Relaxed surfaces of Fe6Ge2P (P-62m)

Miller indices refer to the conventional cell with roughly a = 6.3 Å, c = 3.2 Å. A slab's termination, or an adsorbate's site, needn't be the most stable one. Unless it was free, the lattice is the bulk crystal's, which may come from another functional.

A (11-21) slab (30 Fe, 10 Ge and 5 P atoms, net moment 70.4 μB), relaxed in r2SCAN with the first 13 atoms held:
45
Lattice="7.0636 0 0 -1.5179 6.8986 0 0 0 24.0928" pbc="T T F"
Ge 5.546 1.041 10.388
Ge -0.175 5.64 10.388
Fe 1.966 2.445 11.5
P 3.357 4.175 11.493
Fe 0.262 0.326 11.991
Fe 5.467 4.59 12.043
Fe 3.308 6.326 12.043
Fe 4.465 2.149 12.351
Fe 1.139 4.823 12.351
Ge 2.685 0.411 12.599
Ge -0.175 2.711 12.599
Fe 3.308 4.115 13.712
P 4.699 5.846 13.705
P 0.713 0.886 6.951
Fe 4.903 6.1 7.358
Ge 5.536 3.877 7.618
Ge 2.597 6.24 7.618
Fe 2.831 1.321 7.706
Fe 0.681 3.049 7.706
Fe 3.128 3.891 7.782
Fe 5.56 1.445 7.996
Fe 0.216 5.74 7.996
Fe 0.625 0.777 9.316
P 2.023 2.517 9.334
Fe 4.471 5.562 9.708
Fe 4.202 2.972 9.799
Fe 1.999 4.743 9.799
Fe 3.183 0.468 10.04
Fe -0.227 3.209 10.04
Fe 1.552 1.931 14.244
Fe 6.2 1.081 14.332
Fe -0.276 6.287 14.332
Fe 5.795 3.774 14.588
Fe 2.441 6.471 14.588
Ge 4.004 2.085 14.775
Ge 1.175 4.358 14.775
Fe 4.553 5.664 15.95
Fe 2.563 0.942 16.308
Fe 0.369 2.705 16.308
Fe 3.002 3.734 16.314
P 0.384 0.478 16.409
Fe 5.256 1.22 16.605
Fe 0.062 5.395 16.605
Ge 5.356 3.657 17.208
Ge 2.421 6.017 17.208

A (10-11) slab (48 Fe, 16 Ge and 8 P atoms, net moment 114.9 μB), relaxed in r2SCAN:
72
Lattice="6.357 0 0 0 12.6162 0 0 0 24.8906" pbc="T T F"
P 5.7 1.134 7.535
Fe 1.389 0.144 7.577
Ge 3.065 11.023 7.584
Fe 1.126 2.611 7.729
Fe 4.367 9.027 7.653
Ge 6.309 4.786 7.813
Fe 2.276 5.124 8.106
P 3.264 7.086 8.141
Fe 5.456 11.492 8.055
Fe 3.637 0.715 8.447
Ge 0.198 9.399 8.459
Ge 3.298 3.083 8.576
Fe 0.829 7.035 8.577
Fe 2.448 9.038 9.12
Fe 5.572 2.817 9.17
Fe 4.441 5.216 9.404
Fe 1.364 11.359 9.492
Fe 4.864 7.837 9.731
Fe 1.683 1.553 9.839
Fe 5.742 0.274 9.969
Fe 4.472 10.39 10.026
Fe 1.291 4.088 10.125
Fe 2.417 6.588 10.383
Ge 0.018 6.162 10.668
Ge 3.297 12.474 10.658
Fe 3.894 2.219 11.099
P 6.331 2.185 11.124
P 3.238 8.514 11.101
Fe 0.707 8.605 11.052
Ge 3.229 4.576 11.536
Ge 0.011 10.964 11.517
Fe 2.409 10.489 11.716
Fe 5.58 4.199 11.793
Fe 1.253 0.386 12.09
Fe 4.466 6.675 12.149
Fe 4.807 9.337 12.432
Fe 1.628 2.985 12.459
Fe 1.287 5.646 12.742
Fe 4.431 11.935 12.8
Fe 2.402 8.122 13.098
Fe 5.588 1.833 13.175
Ge 3.19 1.358 13.374
Ge 0.051 7.746 13.355
Fe 3.885 3.717 13.839
P 0.06 3.808 13.79
Fe 0.716 10.103 13.792
P 3.152 10.137 13.767
Ge 3.196 6.16 14.223
Ge 0.118 12.464 14.233
Fe 5.596 5.734 14.507
Fe 4.47 8.234 14.766
Fe 1.294 1.931 14.865
Fe 2.563 12.048 14.921
Fe 4.861 10.769 15.052
Fe 1.686 4.485 15.159
Fe 4.542 0.962 15.399
Fe 1.262 7.106 15.487
Fe 2.393 9.505 15.721
Fe 5.627 3.284 15.771
Fe 4.008 5.287 16.314
Ge 0.12 9.239 16.314
Ge 3.377 2.923 16.432
Fe 0.459 11.607 16.444
P 0.085 5.236 16.75
Fe 2.277 0.83 16.835
Fe 5.455 7.197 16.784
Ge 3.13 7.536 17.077
Fe 1.189 3.295 17.238
Fe 4.305 9.711 17.162
Ge 6.244 1.299 17.307
Fe 4.568 12.177 17.314
P 2.522 11.188 17.356

A (20-21) slab (60 Fe, 20 Ge and 10 P atoms, net moment 145.1 μB), relaxed in r2SCAN:
90
Lattice="6.357 0 0 0 16.5219 0 0 0 24.4015" pbc="T T F"
P 6.039 1.306 7.238
Fe 1.534 0.059 7.356
Ge 6.339 11.751 7.543
Ge 3.036 3.503 7.613
Fe 1.279 13.831 7.85
Fe 4.389 5.555 7.946
P 3.181 9.364 7.855
Ge 6.355 6.999 8
Ge 3.371 15.175 7.983
Fe 3.863 1.173 8.092
Fe 2.36 11.521 8.143
Fe 5.448 3.322 8.17
Fe 0.809 9.449 8.218
Fe 2.356 7.36 8.322
Fe 5.715 15.805 8.342
Fe 4.434 13.044 8.595
Fe 1.188 4.849 8.671
Fe 1.437 2.045 8.781
Fe 4.803 10.515 9.001
Fe 4.496 8.008 9.488
Fe 1.437 16.139 9.706
Ge 6.311 14.056 9.834
Fe 5.609 1.307 9.879
Ge 3.095 5.79 9.929
Fe 2.432 13.752 10.042
Fe 5.563 5.531 10.104
Fe 2.393 9.609 10.107
Fe 0.788 11.728 10.1
P 0.181 3.413 10.153
Fe 3.977 3.485 10.18
P 3.298 11.649 10.174
Ge 3.186 1.162 10.445
Fe 1.106 7.207 10.518
Ge 6.318 9.367 10.485
Fe 4.295 15.468 10.497
Fe 4.792 12.882 11.246
Fe 1.599 4.645 11.351
Fe 1.231 2.015 11.711
Ge 3.19 8.07 11.808
Fe 4.436 10.26 11.795
Ge 6.328 16.399 11.77
Fe 0.751 14.043 12.148
Fe 5.565 3.617 12.198
P 6.303 5.746 12.231
Fe 5.546 7.84 12.218
Fe 2.367 11.901 12.183
P 3.124 13.995 12.171
Fe 2.386 16.124 12.204
Fe 3.93 5.698 12.253
Ge 3.15 3.343 12.631
Fe 1.257 9.481 12.607
Ge 0.011 11.671 12.594
Fe 4.409 1.204 12.69
Fe 4.778 15.096 13.05
Fe 1.613 6.859 13.155
Fe 1.116 4.273 13.905
Ge 3.14 10.374 13.917
Fe 4.285 12.534 13.883
Ge 0.007 2.057 13.957
P 0.12 8.093 14.227
Fe 0.798 16.257 14.221
P 3.36 16.329 14.248
Fe 3.966 8.013 14.302
Fe 5.572 10.132 14.294
Fe 2.384 14.21 14.298
Fe 5.61 5.989 14.359
Fe 2.431 1.912 14.523
Ge 6.274 13.951 14.472
Ge 3.133 5.685 14.567
Fe 4.616 3.602 14.696
Fe 1.317 11.733 14.914
Fe 1.624 9.227 15.4
Fe 4.615 1.174 15.62
Fe 4.367 14.893 15.731
Fe 1.255 6.697 15.806
Fe 2.537 3.937 16.06
Fe 5.535 12.381 16.08
Fe 3.988 10.292 16.184
Fe 2.27 16.419 16.232
Fe 0.685 2.046 16.309
Fe 5.539 8.22 16.259
Ge 0.192 4.566 16.418
Ge 3.177 12.742 16.401
P 0.002 10.377 16.547
Fe 1.21 14.186 16.455
Fe 4.458 5.91 16.552
Ge 6.215 16.238 16.789
Ge 3.16 7.99 16.858
Fe 4.713 3.16 17.046
P 2.86 1.913 17.164
